Relaxed structures: Au(111) on Hf-ended SrHfO3(101) (orthorhombic perovskite structure)

The metal film is strained to fit the substrate, and the learned potential PET-MAD placed it. DFT then relaxed the substrate's upper half and the film's two nearest planes, with the rest of the film rigid.

The substrate's slab alone (24 Hf, 72 O and 24 Sr atoms), relaxed in r2SCAN+rVV10:
120
Lattice="0 -8.1393 0 16.3127 0 0 0 0 30.9161" pbc="T T F"
O 6.045 -7.808 5.519
O 14.201 -7.808 5.519
O 6.045 -4.402 5.519
O 14.201 -4.402 5.519
O 2.281 -3.724 5.5
O 10.437 -3.724 5.5
O 2.281 -0.348 5.5
O 10.438 -0.348 5.5
Sr 0.369 -2.035 5.574
Sr 4.061 -2.036 5.59
Sr 8.526 -2.035 5.574
Sr 12.217 -2.036 5.59
Sr 4.154 -6.105 5.717
Sr 7.92 -6.105 5.688
Sr 12.31 -6.105 5.717
Sr 16.077 -6.105 5.688
O 1.788 -6.105 7.154
O 9.945 -6.105 7.154
O 0.062 -3.698 7.348
O 8.219 -3.698 7.348
O 0.062 -0.373 7.348
O 8.219 -0.373 7.348
O 5.749 -2.035 7.35
O 13.905 -2.035 7.35
Hf 2.1 -8.119 7.498
Hf 10.256 -8.119 7.498
Hf 2.1 -4.091 7.498
Hf 6.171 -4.058 7.513
Hf 10.256 -4.091 7.498
Hf 14.327 -4.058 7.513
Hf 6.171 -0.013 7.513
Hf 14.327 -0.013 7.513
O 4.136 -7.763 7.739
O 12.293 -7.763 7.739
O 4.136 -4.447 7.739
O 12.293 -4.447 7.739
O 6.572 -6.105 7.79
O 14.728 -6.105 7.79
O 2.399 -2.035 7.832
O 10.555 -2.035 7.832
Sr 0.141 -2.035 9.475
Sr 4.247 -2.035 9.549
Sr 8.297 -2.035 9.475
Sr 12.403 -2.035 9.549
O 1.866 -7.838 9.585
O 10.022 -7.838 9.585
O 1.866 -4.372 9.585
O 10.022 -4.372 9.585
O 6.409 -3.755 9.592
O 14.565 -3.755 9.592
O 6.409 -0.316 9.592
O 14.565 -0.316 9.592
Sr 4.013 -6.105 9.701
Sr 8.139 -6.105 9.743
Sr 12.169 -6.105 9.701
Sr 16.295 -6.105 9.743
O 5.948 -6.104 11.267
O 14.104 -6.104 11.267
O 4.13 -3.784 11.391
O 12.287 -3.784 11.391
O 1.767 -2.034 11.365
O 9.923 -2.034 11.365
O 4.131 -0.284 11.391
O 12.287 -0.284 11.391
Hf 2.083 -4.062 11.611
Hf 6.18 -4.064 11.605
Hf 10.239 -4.062 11.611
Hf 14.337 -4.064 11.605
Hf 2.082 -0.007 11.611
Hf 6.18 -0.004 11.605
Hf 10.239 -0.007 11.611
Hf 14.337 -0.004 11.605
O 0.053 -7.83 11.862
O 8.209 -7.83 11.862
O 2.426 -6.104 11.901
O 10.583 -6.104 11.901
O 0.053 -4.377 11.862
O 8.209 -4.377 11.862
O 6.386 -2.034 12.009
O 14.542 -2.034 12.009
O 5.926 -7.823 13.66
O 14.083 -7.823 13.66
O 5.925 -4.379 13.66
O 14.082 -4.379 13.66
O 2.293 -3.724 13.673
O 10.45 -3.724 13.673
Sr 4.247 -2.034 13.676
Sr 12.404 -2.034 13.676
O 2.293 -0.345 13.673
O 10.449 -0.345 13.673
Sr 0.014 -6.103 13.838
Sr 8.171 -6.103 13.838
Sr 0.102 -2.034 13.752
Sr 8.259 -2.034 13.752
Sr 4.054 -6.103 13.876
Sr 12.21 -6.103 13.876
O 2.031 -6.103 15.45
O 10.187 -6.103 15.45
O 0.045 -4.026 15.396
O 8.202 -4.026 15.396
O 6.15 -2.033 15.4
O 14.306 -2.033 15.4
O 0.045 -0.04 15.395
O 8.202 -0.04 15.395
Hf 6.145 -8.102 15.587
Hf 14.302 -8.102 15.587
Hf 6.145 -4.102 15.588
Hf 14.302 -4.102 15.588
Hf 2.103 -4.004 15.609
Hf 10.259 -4.004 15.609
Hf 2.103 -0.063 15.608
Hf 10.259 -0.063 15.608
O 4.123 -8.089 15.78
O 12.279 -8.089 15.78
O 4.123 -4.116 15.782
O 12.279 -4.116 15.782
O 6.285 -6.102 15.916
O 14.442 -6.102 15.916
O 2.033 -2.033 16.039
O 10.189 -2.033 16.039

The strained film alone (68 Au atoms), relaxed in r2SCAN+rVV10:
68
Lattice="0 -8.1393 0 16.3127 0 0 0 0 30.9161" pbc="T T F"
Au 11.71 -7.845 18.515
Au 8.832 -7.366 18.515
Au 5.953 -6.887 18.515
Au 3.074 -6.409 18.515
Au 0.196 -5.93 18.515
Au 13.63 -5.451 18.515
Au 10.751 -4.972 18.515
Au 7.872 -4.493 18.515
Au 4.993 -4.015 18.515
Au 2.115 -3.536 18.515
Au 15.549 -3.057 18.515
Au 12.67 -2.578 18.515
Au 9.791 -2.1 18.515
Au 6.912 -1.621 18.515
Au 4.034 -1.142 18.515
Au 1.155 -0.663 18.515
Au 14.589 -0.184 18.515
Au 2.747 -8.101 20.782
Au 16.181 -7.623 20.782
Au 13.302 -7.144 20.782
Au 10.423 -6.665 20.782
Au 7.545 -6.186 20.782
Au 4.666 -5.707 20.782
Au 1.787 -5.229 20.782
Au 15.221 -4.75 20.782
Au 12.342 -4.271 20.782
Au 9.464 -3.792 20.782
Au 6.585 -3.314 20.782
Au 3.706 -2.835 20.782
Au 0.828 -2.356 20.782
Au 14.261 -1.877 20.782
Au 11.383 -1.398 20.782
Au 8.504 -0.92 20.782
Au 5.625 -0.441 20.782
Au 7.218 -7.881 23.022
Au 4.34 -7.403 23.022
Au 1.461 -6.924 23.022
Au 14.895 -6.445 23.022
Au 12.016 -5.966 23.022
Au 9.138 -5.488 23.022
Au 6.259 -5.009 23.022
Au 3.38 -4.53 23.022
Au 0.501 -4.051 23.022
Au 13.935 -3.572 23.022
Au 11.057 -3.094 23.022
Au 8.178 -2.615 23.022
Au 5.299 -2.136 23.022
Au 2.421 -1.657 23.022
Au 15.855 -1.179 23.022
Au 12.976 -0.7 23.022
Au 10.097 -0.221 23.022
Au 11.696 -7.722 25.39
Au 8.818 -7.243 25.39
Au 5.939 -6.764 25.39
Au 3.06 -6.286 25.39
Au 0.182 -5.807 25.39
Au 13.616 -5.328 25.39
Au 10.737 -4.849 25.39
Au 7.858 -4.37 25.39
Au 4.979 -3.892 25.39
Au 2.101 -3.413 25.39
Au 15.535 -2.934 25.39
Au 12.656 -2.455 25.39
Au 9.777 -1.977 25.39
Au 6.899 -1.498 25.39
Au 4.02 -1.019 25.39
Au 1.141 -0.54 25.39
Au 14.575 -0.061 25.39
